Relaxed structures: amorphous Hf39Si33Zr28 oxide

A learned potential made each cell by melting and quenching, and DFT then relaxed it at 0 K.

A cell of the glass, with its volume free (Hf13O66Si11Zr9), relaxed in r2SCAN+rVV10:
99
Lattice="10.8937 0 0 0 10.8937 0 0 0 10.8937" pbc="T T T"
Hf 10.462 5.677 0.25
Si 8.503 7.86 0.298
O 9.375 3.89 0.418
O 1.183 4.425 0.437
O 5.019 7.873 0.521
Si 4.233 9.27 0.634
Hf 4.305 1.167 0.678
Hf 9.364 1.826 0.659
O 2.532 9.19 0.788
O 8.367 6.359 0.923
O 0.592 2.028 1.041
O 3.325 3.427 1.018
O 8.226 9.077 1.247
Hf 7.575 4.435 1.283
Si 4.087 4.906 1.321
Si 1.66 3.215 1.428
Zr 1.023 0 1.55
O 4.785 10.348 1.687
O 5.637 4.654 1.842
O 7.708 2.468 1.854
O 9.887 0.41 1.955
O 2.68 0.994 2.005
O 10.642 6.152 2.189
O 4.949 1.99 2.483
O 3.648 5.761 2.595
O 1.711 3.285 3.024
Zr 8.951 9.77 2.98
O 8.29 5.141 3.093
O 0.439 9.681 3.145
Si 9.451 6.323 3.257
O 7.448 10.854 3.494
Hf 6.596 1.74 3.562
O 8.995 7.829 3.557
Zr 3.1 1.995 3.797
Hf 5.144 5.187 3.973
O 6.494 3.643 4.305
O 1.733 0.65 4.498
O 3.897 3.805 4.565
Si 0.698 10.329 4.649
O 9.875 5.703 4.741
O 8.597 2.392 4.802
O 10.026 0.022 4.943
O 4.874 1.167 4.903
O 6.72 6.025 5.115
Hf 8.087 4.45 5.308
O 1.522 5.05 5.524
Si 9.082 1.153 5.723
O 4.325 6.051 5.66
O 1.076 9.175 5.68
Si 0.038 5.406 5.955
O 7.689 0.399 6.12
O 2.983 2.43 6.304
Si 4.49 1.686 6.38
Hf 3.205 4.577 6.419
O 10.096 4.14 6.512
O 3.761 8.439 6.636
Hf 5.83 7.148 6.69
O 6.206 9.25 6.682
O 5.599 2.69 6.915
O 0.007 6.719 6.909
O 7.869 7.111 7.126
Zr 1.848 8.003 7.105
O 9.744 1.541 7.152
O 7.739 4.18 7.287
Si 7.366 10.2 7.258
O 4.051 0.631 7.538
O 2.539 6.053 7.807
O 1.187 0.38 7.879
O 8.771 9.661 7.887
O 5.596 5.656 8.103
Hf 4.45 9.63 8.179
Zr 9.338 7.384 8.277
Zr 2.338 1.889 8.404
Zr 9.551 3.455 8.367
O 0.181 8.751 8.412
O 6.551 0.042 8.507
O 3.761 3.74 8.46
Hf 6.084 3.762 8.537
O 1.113 3.565 8.565
O 5.398 7.97 8.649
Zr 10.372 0.02 8.654
O 2.643 8.846 8.845
O 7.725 2.468 8.978
O 9.692 5.442 9.134
Zr 2.362 4.948 9.48
Si 6.997 1.156 9.64
O 10.151 1.832 9.621
O 7.667 7.69 9.815
Hf 5.814 6.66 10.011
O 2.785 1.454 10.226
O 5.667 1.938 10.18
O 1.258 6.564 10.184
Hf 1.217 8.556 10.207
O 4.451 10.22 10.181
O 6.711 4.78 10.303
O 10.06 7.784 10.644
O 0.277 10.346 10.599
O 8.054 0.529 10.652
O 4.048 5.534 10.698

A cell of the glass, with its volume free (Hf13O68Si11Zr10), relaxed in r2SCAN+rVV10:
102
Lattice="10.8852 0 0 0 10.8852 0 0 0 10.8852" pbc="T T T"
Zr 2.627 4.602 0.058
O 0.068 9.249 0.125
O 3.4 10.127 0.434
Si 9.62 8.397 0.577
Hf 10 0.4 0.709
O 4.516 4.184 0.716
O 9.673 2.474 0.772
O 6.835 2.307 0.871
Zr 5.718 5.861 1.022
O 6.068 10.229 1.117
O 1.023 0.878 1.225
Si 10.441 3.838 1.208
O 4.584 7.708 1.17
O 2.953 2.387 1.327
O 8.829 9.606 1.303
O 7.494 6.634 1.481
O 9.978 7.149 1.546
O 2.285 5.743 1.738
Hf 5.047 2.485 1.88
O 9.198 4.614 1.926
Si 1.622 2.046 2.227
O 0.773 3.439 2.155
Zr 4.163 9.544 2.152
Zr 8.084 2.709 2.389
O 8.942 0.827 2.483
O 4.379 0.663 2.643
O 6.383 4.07 2.568
Zr 7.471 10.246 2.903
O 4.527 5.86 3.152
Si 2.875 6.049 3.189
Hf 8.68 6.618 3.168
O 6.66 1.493 3.371
O 5.758 9.019 3.373
O 2.928 7.695 3.587
O 1.84 1.634 3.725
O 4.263 3.004 3.774
O 8.577 8.491 3.89
O 2.846 10.101 3.934
O 6.928 6.178 4.165
O 8.376 3.221 4.441
Hf 5.619 4.496 4.425
O 9.749 5.526 4.375
Hf 3.633 1.116 4.459
O 2.259 5.315 4.474
Hf 5.363 7.45 4.652
Si 2.63 8.769 4.83
O 7.583 10.563 4.894
O 0.118 3.402 5.24
Si 9.58 4.128 5.17
Zr 7.257 1.592 5.539
O 1.23 8.522 5.597
O 3.956 8.672 5.746
O 5.853 3.13 5.836
O 4.904 5.873 5.817
Zr 1.824 4.115 6.034
Hf 8.399 8.902 5.955
O 4.904 0.469 6.114
O 6.44 8.287 6.054
O 2.729 2.084 6.168
O 8.908 1.524 6.49
O 8.977 4.459 6.638
O 10.018 9.953 6.552
O 8.909 7.165 6.772
Si 0.621 9.44 6.829
O 1.732 10.652 6.805
O 3.622 4.216 7.18
Hf 5.402 9.54 7.241
Si 1.95 1.249 7.409
Hf 4.717 2.487 7.419
Si 8.484 5.775 7.486
O 7.403 9.974 7.522
O 0.844 4.825 7.571
O 6.899 5.689 7.725
O 6.606 1.708 7.83
O 0.635 2.065 7.77
O 4.576 7.807 8.05
Hf 4.924 5.685 8.055
Zr 8.582 0.666 8.248
O 0.566 8.685 8.254
O 3.232 1.36 8.461
Zr 10.755 3.666 8.815
O 5.361 3.72 8.884
O 9.314 5.451 8.877
O 8.835 2.747 9.024
O 5.258 9.878 9.386
O 1.603 10.671 9.522
O 3.288 5.748 9.556
O 9.904 0.33 9.675
Si 1.112 9.154 9.711
Hf 6.97 2.854 9.763
O 7.292 0.631 10
O 5.571 6.52 10.028
O 1.633 3.011 10.055
O 2.17 8.048 10.131
Zr 4.144 8.054 10.063
O 8.876 7.76 10.2
Si 5.883 0.032 10.53
Hf 2.742 1.062 10.503
O 4.838 1.339 10.642
O 7.287 4.647 10.683
O 10.776 4.772 10.807
Hf 8.843 5.859 10.83

A cell of the glass, with its volume free (Hf13O66Si11Zr9), relaxed in r2SCAN+rVV10:
99
Lattice="10.825 0 0 0 10.825 0 0 0 10.825" pbc="T T T"
O 2.441 6.844 0.032
O 4.725 8.899 0.008
Zr 2.812 4.538 0.173
Si 6.236 9.269 0.404
O 4.967 3.852 0.5
Hf 10.219 10.298 0.551
O 10.241 8.319 0.693
Hf 0.539 6.701 0.8
Si 8.489 2.154 1.022
Hf 2.532 0.65 1.205
O 9.774 3.076 1.276
O 1.136 4.719 1.253
O 7.795 5.794 1.322
O 5.507 6.965 1.345
O 8.807 0.6 1.355
Hf 3.658 7.811 1.378
Zr 5.62 5.159 1.98
O 3.54 5.592 2.01
O 6.602 9.476 1.971
O 3.127 9.728 2.035
O 7.307 2.68 2.052
O 0.79 10.596 2.06
O 1.719 7.5 2.367
O 2.925 2.173 2.479
O 10.324 6.112 2.469
Zr 10.724 3.947 2.762
Hf 8.476 6.23 3.138
Hf 1.44 9.306 3.493
Si 7.021 9.366 3.517
O 5.171 1.409 3.682
Si 3.956 2.465 3.677
O 4.525 4.011 3.7
O 6.58 5.617 3.668
O 3.975 7.652 3.719
Zr 7.094 1.794 3.834
O 0.073 2.267 3.841
Zr 2.511 6.006 3.855
O 9.073 4.49 4
O 7.873 8.034 3.959
O 7.876 10.672 3.955
O 10.432 9.554 4.237
O 1.405 4.412 4.267
O 5.694 9.481 4.438
O 1.351 7.44 4.85
O 2.302 10.379 4.891
Si 4.767 8.282 4.982
O 6.676 3.297 5.101
O 3.165 2.308 5.151
O 8.644 1.777 5.306
Zr 5.604 5.089 5.389
Hf 9.488 10.727 5.43
Hf 0.976 2.675 5.509
O 3.555 5.793 5.616
O 5.835 7.267 5.731
Zr 8.535 3.723 5.947
O 9.752 7.001 5.872
O 0.319 0.821 6.183
Si 0.476 7.373 6.229
O 3.84 8.785 6.235
O 7.479 5.474 6.294
Hf 7.89 7.501 6.353
O 10.517 3.85 6.547
Si 3.732 2.646 6.718
O 8.408 9.506 6.657
O 4.755 3.896 6.841
Zr 1.968 10.359 6.859
O 0.7 8.81 6.982
O 2.327 3.407 7.133
O 1.032 6.159 7.201
O 4.258 1.269 7.318
Zr 3.005 5.439 7.631
Si 4.318 8.577 7.822
O 8.255 3.312 7.936
O 7.265 0.769 8.131
O 5.763 9.268 8.09
O 1.825 1.046 8.235
O 4.056 7.054 8.191
O 8.047 7.485 8.322
Hf 10.75 4.584 8.516
O 3.349 9.732 8.453
Hf 7.845 9.662 8.749
Si 7.492 2.207 8.825
Hf 4.909 0.3 9.042
O 5.873 2.582 9.134
O 0.016 2.764 9.185
O 4.074 4.594 9.212
O 1.659 4.973 9.281
Si 1.262 1.791 9.527
O 9.505 10.228 9.509
O 6.674 5.089 9.654
Si 5.472 4.03 9.772
O 9.89 5.81 9.946
Hf 7.991 6.446 10.188
O 8.093 2.298 10.303
O 6.547 10.587 10.289
O 2.27 2.631 10.534
O 0.947 0.57 10.592
O 3.926 0.674 10.63
O 7.427 8.351 10.565

A cell of the glass, with its volume free (Hf13O66Si11Zr9), relaxed in r2SCAN+rVV10:
99
Lattice="10.8263 0 0 0 10.8263 0 0 0 10.8263" pbc="T T T"
O 8.755 4.77 0
O 3.255 5.857 0.446
Zr 6.736 4.174 0.607
O 10.548 2.831 0.738
Si 10.216 4.412 0.719
Si 4.742 10.234 0.707
O 6.01 6.091 0.843
O 7.533 8.303 0.766
O 9.263 10.525 0.828
Si 2.168 0.406 0.963
O 3.204 9.975 1.2
O 6.823 2.319 1.423
O 0.763 0.155 1.692
O 2.879 1.696 1.706
O 10.09 5.275 2.138
O 5.547 10.227 2.126
Zr 3.996 6.086 2.184
O 5.013 4.376 2.538
O 7.768 4.338 2.647
Hf 6.869 8.521 2.604
Hf 10.12 9.932 2.607
O 4.823 7.83 2.719
O 2.13 6.273 2.824
O 0.048 8.114 2.77
Si 8.787 5.507 3.11
Si 2.663 1.811 3.336
Hf 7.322 2.371 3.277
O 7.827 6.867 3.306
O 8.249 9.757 3.375
O 9.114 1.603 3.457
Si 1.256 7.363 3.601
O 1.215 2.393 3.658
Hf 4.27 9.495 3.804
O 2.909 0.283 3.903
O 2.335 8.591 3.959
O 3.813 2.669 4.079
Si 4.74 3.991 4.086
O 10.796 10.452 4.418
O 6.401 1.026 4.508
O 6.109 9.014 4.565
O 9.179 5.488 4.677
Hf 10.589 1.739 4.842
O 6.12 3.504 4.774
O 4.01 5.237 4.817
O 0.725 6.784 5.026
Hf 1.671 10.044 5.382
Hf 7.671 10.421 5.384
Zr 7.766 6.917 5.647
O 3.783 9.633 5.794
O 10.162 3.35 5.896
O 8.405 8.685 6.049
O 1.294 1.056 6.119
O 9.046 0.962 6.228
Zr 10.67 5.369 6.216
Zr 5.531 2.028 6.394
O 6.269 5.983 6.634
O 3.712 1.52 6.746
O 1.707 4.49 6.812
Zr 3.518 5.49 6.842
O 6.432 0.245 6.861
O 3.267 7.47 7.016
O 8.854 6.037 7.054
O 7.377 3.384 7.226
Si 4.063 8.881 7.241
O 1.388 9.651 7.299
O 4.933 4.071 7.41
Hf 9.188 2.459 7.632
Si 6.46 4.701 7.658
O 5.604 8.722 7.698
O 0.235 6.678 7.917
Hf 2.232 0.85 7.968
O 10.122 4.249 8.232
O 3.638 10.098 8.32
O 0.494 1.984 8.489
O 5.562 1.778 8.579
Hf 5.792 10.513 8.733
O 2.679 5.331 8.831
Zr 0.789 8.38 8.816
Zr 1.24 3.91 8.871
Hf 9.363 6.026 9.117
O 4.65 6.677 9.138
O 7.965 7.534 9.1
O 3.024 2.489 9.174
O 6.936 5.173 9.153
O 10.451 10.042 9.333
O 7.572 10.257 9.306
O 8.891 1.832 9.459
Si 4.545 2.265 9.757
Si 3.21 6.49 9.824
O 2.369 7.861 9.833
Hf 6.264 7.274 10.066
O 1.747 0.56 10.238
O 10.223 7.572 10.166
Hf 8.841 9.123 10.22
O 0.418 5.031 10.424
Zr 10.385 1.057 10.478
O 5.065 3.527 10.546
O 5.272 9.124 10.483
O 4.738 0.764 10.586

A cell of the glass, with its volume free (Hf13O68Si11Zr10), relaxed in r2SCAN+rVV10:
102
Lattice="10.9497 0 0 0 10.9497 0 0 0 10.9497" pbc="T T T"
O 4.355 2.389 0.096
O 0.527 4.176 0.092
Si 2.236 8.476 0.138
Hf 4.293 5.556 0.242
O 5.647 9.606 0.31
O 10.284 9.271 0.645
O 5.839 4.25 0.692
Zr 0.287 0.149 0.766
Zr 7.363 6.978 0.806
Si 7.415 3.864 0.868
Si 10.533 7.732 1.001
O 9.82 1.581 1.109
O 1.532 1.969 1.148
O 1.226 7.573 1.052
O 2.292 9.864 1.054
O 3.168 4.2 1.33
O 8.194 5.18 1.474
O 5.191 0.849 1.731
O 5.408 6.517 1.835
O 7.173 2.757 2.047
Hf 4.904 2.824 2.075
O 9.66 7.2 2.276
O 7.213 8.283 2.316
Zr 6.182 10.139 2.27
O 7.889 0.083 2.453
Zr 1.528 3.559 2.56
O 0.892 5.518 2.767
O 4.18 8.665 2.756
Hf 8.778 1.769 2.865
O 10.311 3.374 2.97
O 0.446 10.488 3.048
Hf 2.346 9.527 3.064
Hf 9.896 5.328 3.176
Si 4.682 7.142 3.155
O 3.349 2.493 3.326
O 3.429 6.232 3.538
O 5.421 3.998 3.858
O 8.106 5.772 4.199
Hf 7.894 7.789 4.2
O 1.674 8.154 4.25
O 9.315 9.128 4.204
O 5.823 10.162 4.288
O 5.764 7.255 4.389
Si 10.385 10.302 4.36
O 1.836 4.022 4.535
O 9.636 0.806 4.551
O 7.973 2.67 4.596
O 3.069 10.593 4.564
Zr 1.802 6.082 4.787
Zr 3.734 3.509 5.136
O 10.614 5.811 5.054
Hf 6.914 4.359 5.209
Si 4.551 10.285 5.25
O 0.275 10.042 5.699
O 4.12 8.873 5.982
O 3.493 5.399 6.075
O 7.54 8.016 6.131
Zr 9.1 2.07 6.218
O 5.569 2.982 6.243
Zr 1.929 9.132 6.213
O 4.782 0.501 6.305
O 0.059 2.436 6.46
O 8.678 4.065 6.519
Hf 5.538 7.356 6.524
O 6.322 5.587 6.624
O 2.799 2.597 6.698
O 1.689 7.211 6.706
Hf 10.137 5.329 7.023
O 7.199 1.116 7.126
Si 5.589 1.622 7.123
O 1.162 4.645 7.123
Si 1.351 2.982 7.262
O 2.167 10.57 7.557
O 9.617 7.051 7.694
Hf 2.727 5.875 8.006
O 6.251 8.652 7.985
Hf 8.264 8.4 8.119
O 8.817 10.268 8.084
O 4.246 7.145 8.202
O 9.086 1.887 8.409
Si 8.016 0.646 8.54
O 5.081 1.707 8.616
O 1.211 2.751 8.869
O 10.097 4.615 9.009
Si 2.642 10.435 9.055
O 4.211 9.965 9.186
O 1.261 6.253 9.364
O 3.387 4.645 9.591
Hf 5.354 8.306 9.711
O 1.777 9.161 9.684
O 7.101 0.517 9.829
O 10.904 0.75 9.948
O 2.771 0.804 9.979
Zr 10.094 2.605 10.109
Si 0.065 5.462 10.079
O 7.69 8.099 10.078
O 5.914 6.436 10.341
Zr 5.091 0.623 10.357
Hf 2.493 2.832 10.49
O 8.241 3.299 10.595
O 10.077 6.595 10.833
O 3.563 7.556 10.88

A cell of the glass, with its volume free (Hf13O66Si11Zr9), relaxed in r2SCAN+rVV10:
99
Lattice="10.8567 0 0 0 10.8567 0 0 0 10.8567" pbc="T T T"
Zr 6.381 1.521 0.5
O 8.573 5.235 0.543
O 0.636 3.065 0.612
Zr 7.869 9.315 0.935
O 9.457 7.784 0.957
Si 7.118 5.801 1.129
O 3.34 4.183 1.422
O 3.582 9.012 1.497
O 9.763 10.181 1.488
O 6.152 10.471 1.539
Hf 10.259 4.344 1.593
O 6.758 7.3 1.635
O 9.084 2.578 1.823
O 6.203 2.277 2.28
O 6.889 5.022 2.547
O 1.329 8.016 2.473
O 3.284 0.995 2.595
O 0.919 5.064 2.589
Hf 9.933 0.878 2.682
Si 2.881 8.202 2.746
Hf 10.286 8.513 2.772
O 0.774 1.718 2.995
O 3.739 6.825 2.952
O 8.197 9.132 3.032
Hf 4.683 10.541 2.973
Hf 2.773 4.836 3.197
Zr 7.64 3.047 3.374
O 9.375 4.417 3.559
Zr 5.8 6.531 3.595
Si 2.251 1.663 3.654
O 5.661 8.757 3.722
O 9.99 6.929 3.916
O 3.121 9.263 3.95
O 4.834 4.704 3.995
O 8.55 1.241 4.074
O 2.64 3.139 4.125
O 10.404 10.141 4.127
Si 7.195 8.915 4.244
O 5.197 0.421 4.713
Si 9.823 5.533 4.684
O 7.393 7.391 4.739
O 2.18 0.753 4.988
O 7.128 3.369 5.261
O 2.955 5.65 5.277
O 7.409 10.022 5.412
O 0.244 5.03 5.625
Si 4.475 5.026 5.572
O 5.602 6.198 5.748
Hf 2.243 9.852 5.708
O 1.152 7.976 5.755
Hf 9.302 10.815 5.849
O 8.72 5.53 5.882
O 9.352 2.058 6.3
Si 7.76 2.641 6.53
O 9.238 8.383 6.452
Hf 5.649 10.694 6.521
O 4.312 3.876 6.649
O 3.882 9.734 6.693
Zr 1.787 6.254 6.843
Zr 7.577 6.847 6.808
Si 10.793 8.465 6.817
O 0.343 10.065 6.751
O 1.221 2.37 6.889
O 6.833 1.441 7.054
Hf 10.645 3.599 7.127
O 6.454 8.609 7.417
O 8.254 3.64 7.713
Hf 2.926 2.946 7.768
O 3.444 6.656 7.757
O 8.872 10.773 7.814
O 4.049 1.261 7.863
O 1.373 4.656 8.018
O 0.347 7.461 8.029
O 6.437 5.697 8.175
O 8.923 6.226 8.75
O 5.665 10.466 8.888
Si 6.157 8.886 8.994
O 10.267 2.991 9.106
Zr 8.846 1.219 9.23
Hf 4.645 5.983 9.178
Si 4.241 0.434 9.257
O 3.773 4.186 9.277
Hf 7.756 4.708 9.381
O 2.024 2.428 9.592
O 4.902 8.049 9.62
O 3.105 10.234 9.611
O 7.43 8.597 9.926
Si 0.51 2.199 10.093
O 7.467 2.731 10.058
Zr 10.362 7.102 10.098
O 10.62 0.797 10.169
O 1.035 8.321 10.393
O 4.63 1.404 10.478
Hf 2.949 8.477 10.506
O 3.127 6.396 10.556
O 7.909 0.263 10.71
Zr 2.291 4.455 10.713
O 6.198 5.38 10.694
O 0.346 5.483 10.819
